Relaxed surfaces of ScOBr (P213)

Miller indices refer to the conventional cell with roughly a = 5.8 Å. A slab's termination, or an adsorbate's site, needn't be the most stable one. Unless it was free, the lattice is the bulk crystal's, which may come from another functional.

A (110) slab (12 Br, 12 O and 12 Sc atoms), relaxed in r2SCAN+D4:
36
Lattice="5.8017 0 0 0 8.2049 0 0 0 26.7734" pbc="T T F"
Br 5.068 6.753 7.168
Br 4.381 2.931 7.286
Sc 5.226 0.817 8.549
O 2.076 5.223 8.486
Sc 0.563 4.125 8.928
O 0.956 2.052 9.08
O 3.584 0.182 9.403
Sc 3.451 6.168 9.381
O 4.924 4.955 10.171
Br 0.789 7.416 10.334
Sc 2.291 1.371 10.42
Br 1.935 4.041 11.215
Br 4.824 2.099 11.47
Sc 5.247 4.822 12.297
Br 3.717 6.958 12.271
O 1.946 1.16 12.458
Sc 0.397 8.156 13.062
O 0.805 6.127 13.209
O 3.706 4.129 13.564
Sc 3.298 2.1 13.711
O 4.847 0.891 14.315
Br 0.817 3.298 14.503
Sc 2.346 5.434 14.476
Br 1.923 8.158 15.303
Br 4.836 6.215 15.558
Sc 5.192 0.68 16.353
Br 3.69 2.84 16.44
O 2.023 5.301 16.602
O 0.683 1.869 17.37
Sc 0.55 4.088 17.392
O 3.857 8.204 17.693
Sc 3.464 6.131 17.846
Sc 2.325 1.234 18.225
O 4.977 5.033 18.287
Br 1.48 7.325 19.487
Br 2.167 3.503 19.606
